Crystal record: Zn4P2ClI (R-3m)

This crystal was derived from Ca4N2ClI (R-3m; itself a constructed crystal) by replacing N by P, then replacing Ca by Zn.

VASP relaxed the cell in r2SCAN, with PBE PAW potentials (P, Cl, Zn, I), a 450 eV cutoff, Gaussian smearing of 0.1 eV. A copy was also relaxed with PBEsol (VASP) and the machine-learned potential PET-MAD-S 1.6.

Computing times, on virtual CPUs of a shared Intel Xeon server
Method | k-points | One run
r2SCAN (VASP) | 12×12×12 | 5.7 min on 16 CPUs
PBEsol (VASP) | 12×12×12 | 2.5 min on 6 CPUs
HSE06 (VASP) | 7×7×7 | 2.9 h on 16 CPUs
PET-MAD-S 1.6 | n/a | under 1 s on 1 CPU
One run is the wall time to compute the 8-atom cell from scratch, at fixed geometry with those k-points, plus any analysis of its bands, orbitals and charges, which differs between methods.

A machine-learned potential finds that this structure, once disturbed, distorts and gains at least 123 meV per atom. The formation energy's elemental references include the I2 molecule and orthorhombic P. The density of states is a broadened average over interpolated bands, and can be 20% or more from the value at the Fermi level itself.

The crystal is trigonal (R-3m). Its primitive cell in extended XYZ format, in Å:
8
Lattice="-1.8941 3.2806 0 1.8941 3.2806 0 -1.8941 -1.0935 -12.605" pbc="T T T"
P 0 2.187 -3.317
P -1.894 3.281 -9.288
Cl -1.894 1.094 -6.303
Zn 0 2.187 -8.173
Zn -1.894 3.281 -4.432
Zn -1.894 1.094 -10.441
Zn 0 4.374 -2.164
I 0 0 0

Method | Formation energy (eV/atom) | Volume per atom (Å³) | Density of states at E_F (states/eV per atom)
r2SCAN | −0.326 | 19.58 | 0.15
PBEsol | −0.254 | 18.94 | 0.19
PET-MAD-S 1.6 | −0.344 | 19.55 | n/a

It has no band gap in r2SCAN, and the states at the Fermi level are mainly P p and Zn s.

At 0 K, PET-MAD-S 1.6 finds it unstable, with imaginary vibration at the zone centre (down to 90i cm⁻¹).